Relaxed structures: In0.125Ga0.875As0.125Sb0.875/AlSb on GaSb(001)

Each layer is strained to the substrate's lattice, and an alloy is one quasirandom cell.

A superlattice of the two layers (Al24As3Ga21In3Sb45), relaxed in r2SCAN:
96
Lattice="8.6394 0 0 0 8.6394 0 0 0 36.9521" pbc="T T T"
Ga 0.002 4.313 0.73
Ga 4.319 4.31 0.746
In 0.097 0.008 0.812
Ga 4.23 0.01 0.836
As 2.249 0.016 2.339
Sb 6.403 0.007 2.349
Sb 2.155 4.305 2.26
Sb 6.486 4.312 2.272
Ga 2.183 6.562 3.694
Ga 2.174 2.08 3.762
Ga 6.483 2.174 3.844
Ga 6.469 6.463 3.815
Sb 4.307 2.154 5.33
Sb 0.043 6.497 5.262
Sb 4.284 6.48 5.284
Sb 0.024 2.139 5.355
Ga 4.281 4.335 6.806
Ga 0.04 4.365 6.838
Ga 4.297 8.617 6.832
Ga 0.018 8.588 6.871
Sb 6.448 4.423 8.305
Sb 6.455 8.527 8.336
Sb 2.192 4.343 8.394
Sb 2.178 8.616 8.418
Ga 2.184 2.175 9.889
In 6.458 2.159 9.914
Ga 2.26 6.465 9.981
Ga 6.345 6.473 9.987
Sb 8.634 6.415 11.38
Sb 4.214 2.143 11.547
Sb 0.105 2.229 11.473
As 4.286 6.493 11.465
Ga 4.289 4.437 12.904
Ga 0.017 4.354 12.991
Ga 4.213 8.525 12.992
In 0.109 8.609 13.081
Sb 6.452 4.344 14.454
Sb 2.179 4.365 14.496
Sb 6.37 8.612 14.538
As 2.28 8.595 14.571
Ga 2.214 2.078 15.919
Ga 6.434 2.177 15.989
Ga 6.458 6.459 16.045
Ga 2.19 6.562 16.001
Sb 0.02 2.14 17.446
Sb 4.305 2.162 17.547
Sb 0.014 6.5 17.519
Sb 4.312 6.477 17.577
Al 0.027 4.303 19.022
Al 4.327 0.007 19.099
Al 8.638 0.019 19.063
Al 4.298 4.312 19.101
Sb 2.153 0.008 20.628
Sb 6.492 0.01 20.635
Sb 2.141 4.313 20.64
Sb 6.502 4.311 20.594
Al 2.156 2.157 22.192
Al 6.489 2.171 22.18
Al 2.153 6.483 22.177
Al 6.492 6.47 22.162
Sb 0 2.163 23.742
Sb 4.325 2.165 23.73
Sb 4.326 6.477 23.716
Sb 8.639 6.478 23.733
Al 0.003 4.323 25.29
Al 4.322 4.324 25.283
Al 0 8.638 25.284
Al 4.324 8.637 25.276
Sb 2.162 0 26.833
Sb 6.482 0 26.832
Sb 2.163 4.322 26.84
Sb 6.481 4.322 26.838
Al 2.158 2.16 28.391
Al 6.484 2.158 28.385
Al 2.158 6.482 28.392
Al 6.485 6.484 28.387
Sb 4.325 2.153 29.933
Sb 8.637 2.163 29.95
Sb 4.325 6.488 29.932
Sb 8.638 6.479 29.952
Al 0 0.001 31.503
Al 4.32 -0.001 31.496
Al 4.332 4.322 31.466
Al 8.627 4.321 31.513
Sb 2.185 4.322 33.016
Sb 6.453 4.323 33.066
Sb 2.163 8.638 33.054
Sb 6.475 8.637 33.055
Al 2.182 2.179 34.58
Al 6.451 2.152 34.614
Al 2.18 6.462 34.589
Al 6.452 6.488 34.625
Sb 0.011 2.229 36.088
Sb 0.013 6.412 36.104
Sb 4.3 2.138 36.189
Sb 4.297 6.501 36.205
